Relaxed surfaces of LuTiSi (P4/nmm)

Miller indices refer to the conventional cell with roughly a = 3.9 Å, c = 7.3 Å. A slab's termination, or an adsorbate's site, needn't be the most stable one. Unless it was free, the lattice is the bulk crystal's, which may come from another functional.

A (001) slab (4 Lu, 4 Si and 4 Ti atoms), relaxed in PBEsol:
12
Lattice="3.9283 0 0 0 3.9283 0 0 0 27.6268" pbc="T T F"
Lu 0.982 0.982 7.676
Si 2.946 2.946 8.327
Ti 2.946 0.982 10.143
Ti 0.982 2.946 10.143
Si 0.982 0.982 11.97
Lu 2.946 2.946 12.687
Lu 0.982 0.982 14.939
Si 2.946 2.946 15.656
Ti 2.946 0.982 17.484
Ti 0.982 2.946 17.484
Si 0.982 0.982 19.3
Lu 2.946 2.946 19.951
